Relaxed structures: Y3Zn4Ga4

One point defect at a time was put into Y3Zn4Ga4: Zn vacancy; O interstitial. The perfect cell has 33 atoms. Its lattice was held, and the atoms relaxed.

Y3Zn4Ga4 (C2/m), relaxed in r2SCAN:
{"group": "C2/m", "cell": {"a": 8.012, "b": 14.261, "c": 4.294, "beta": 122.41}, "sites": [["Ga", "4g", 0, 0.219, 0], ["Ga", "4i", 0.186, 0.5, 0.186], ["Y", "2a", 0, 0, 0], ["Y", "4h", 0, 0.3729, 0.5], ["Zn", "8j", 0.1875, 0.1653, 0.6873]]}

Y3Zn4Ga4 (C2/m), relaxed in PBEsol:
{"group": "C2/m", "cell": {"a": 7.942, "b": 14.137, "c": 4.261, "beta": 122.44}, "sites": [["Ga", "4g", 0, 0.2189, 0], ["Ga", "4i", 0.187, 0.5, 0.187], ["Y", "2a", 0, 0, 0], ["Y", "4h", 0, 0.3729, 0.5], ["Zn", "8j", 0.1881, 0.1655, 0.6879]]}

A neutral Zn vacancy in Y3Zn4Ga4 (C2/m), 33-atom cell, relaxed in r2SCAN:
32
Lattice="-4.2938 6.7645 0 2.1469 -3.3823 -7.1307 -8.5877 -6.7645 0" pbc="T T T"
Y -6.323 -3.354 -7.064
Y 2.029 -3.331 -7.064
Y -6.453 -0.027 -5.325
Y -2.135 0.106 -5.324
Y -6.441 -6.725 -5.223
Zn -8.556 -4.621 -4.768
Zn -4.283 -4.643 -4.792
Zn -8.619 -2.065 -4.769
Zn -4.263 -2.078 -4.827
Zn -0.011 -2.042 -4.793
Zn -4.325 2.157 -4.826
Ga -6.439 -3.293 -4.037
Ga -2.147 -3.342 -4.032
Ga -2.148 3.372 -4.038
Ga -4.294 0.039 -3.168
Ga -8.597 -6.713 -3.094
Ga -8.578 0.027 -3.094
Zn -6.421 -1.257 -2.358
Zn -2.192 -1.212 -2.387
Zn -6.396 1.292 -2.388
Zn -2.167 1.337 -2.359
Y -4.345 -3.485 -1.874
Y -8.588 -3.342 -1.862
Zn -10.735 0.041 -1.859
Y -4.242 3.566 -1.874
Ga -6.385 2.183 -0.055
Ga -6.497 4.66 -0.054
Ga -6.461 -4.723 -0.045
Ga -6.422 -2.172 -0.026
Ga -10.714 -1.962 -0.043
Y -4.294 0.04 -0.022
Ga -2.166 2.251 -0.026

A neutral Zn vacancy in Y3Zn4Ga4 (C2/m), 33-atom cell, relaxed in PBEsol:
32
Lattice="-4.2605 6.7021 0 2.1303 -3.351 -7.0686 -8.5212 -6.7022 0" pbc="T T T"
Y -6.269 -3.327 -7
Y 2.008 -3.297 -7
Y -6.4 -0.019 -5.282
Y -2.121 0.098 -5.282
Y -6.391 -6.663 -5.185
Zn -4.245 -4.605 -4.751
Zn -4.24 -2.058 -4.772
Zn -0.015 -2.018 -4.751
Zn -4.281 2.137 -4.771
Zn -8.507 -4.581 -4.731
Zn -8.535 -2.043 -4.731
Ga -10.651 -3.318 -3.987
Ga -6.391 -3.305 -3.987
Ga -2.13 -3.312 -3.995
Ga -8.533 -6.646 -3.07
Ga -8.51 0.022 -3.07
Ga -4.261 0.039 -3.139
Zn -2.174 -1.203 -2.368
Zn -6.347 1.282 -2.368
Zn -6.367 -1.256 -2.349
Zn -2.154 1.335 -2.349
Y -4.302 -3.449 -1.853
Zn -10.651 0.04 -1.852
Y -4.219 3.528 -1.854
Y -8.521 -3.312 -1.84
Ga -6.405 -4.691 -0.058
Ga -10.637 -1.933 -0.058
Ga -6.367 -2.148 -0.027
Y -4.261 0.039 -0.02
Ga -6.335 2.155 -0.047
Ga -2.154 2.226 -0.027
Ga -6.447 4.626 -0.047

A neutral O interstitial in Y3Zn4Ga4 (C2/m), 33-atom cell, relaxed in r2SCAN:
34
Lattice="-4.2938 6.7645 0 2.1469 -3.3823 -7.1307 -8.5877 -6.7645 0" pbc="T T T"
Y -2.094 -0.048 -5.355
Y -6.378 -6.716 -5.289
Y -6.427 0.019 -5.287
Zn -8.547 -4.66 -4.763
Zn -4.229 -4.619 -4.782
Zn -8.558 -2.116 -4.787
Zn -4.279 -2.083 -4.759
Zn -4.245 2.124 -4.794
Zn 0.161 -2.12 -4.71
Ga -10.663 -3.421 -4.002
Ga -6.402 -3.379 -4.015
Ga -2.085 -3.341 -4.025
Ga -8.516 -6.804 -3.128
Ga -8.549 0.004 -3.116
Ga -4.232 0.041 -3.106
Zn -10.694 -1.278 -2.368
Zn -6.426 1.299 -2.371
Zn -1.986 1.262 -2.421
Zn -6.411 -5.498 -2.344
Zn -2.098 -1.258 -2.337
Zn -6.376 -1.236 -2.349
Y -4.28 -3.364 -1.843
Y -8.524 -3.334 -1.842
Y -4.241 3.334 -1.776
Ga -6.44 -4.642 0
Ga -10.614 -2.095 0
Ga -6.402 -2.132 0
Y -12.819 -0.079 0
Y -8.554 -0.011 0
Y -4.247 -0.013 0
Ga -6.673 2.123 0
O -3.879 2.104 0
Ga -1.866 2.1 0
Ga -6.381 4.604 0

A neutral O interstitial in Y3Zn4Ga4 (C2/m), 33-atom cell, relaxed in PBEsol:
34
Lattice="-4.2605 6.7021 0 2.1303 -3.351 -7.0686 -8.5212 -6.7022 0" pbc="T T T"
Y -2.077 -0.033 -5.3
Y -6.327 -6.66 -5.246
Y -6.369 0.015 -5.244
Zn -8.476 -4.62 -4.717
Zn -4.195 -4.584 -4.737
Zn -8.486 -2.092 -4.739
Zn -4.242 -2.061 -4.705
Zn 0.144 -2.092 -4.675
Zn -4.213 2.102 -4.747
Ga -10.582 -3.382 -3.975
Ga -6.349 -3.35 -3.981
Ga -2.07 -3.312 -3.991
Ga -8.451 -6.733 -3.094
Ga -8.479 0.001 -3.088
Ga -4.2 0.039 -3.077
Zn -10.606 -1.269 -2.351
Zn -6.372 1.29 -2.363
Zn -1.986 1.259 -2.394
Zn -6.356 -5.443 -2.33
Zn -6.325 -1.233 -2.332
Zn -2.083 -1.249 -2.322
Y -8.458 -3.309 -1.823
Y -4.239 -3.336 -1.825
Y -4.207 3.318 -1.768
Ga -6.376 -4.611 0
Ga -10.539 -2.077 0
Ga -6.351 -2.111 0
Y -12.719 -0.075 0
Y -8.485 -0.02 0
Y -4.208 -0.016 0
Ga -6.602 2.089 0
O -3.905 2.095 0
Ga -1.856 2.073 0
Ga -6.332 4.569 0
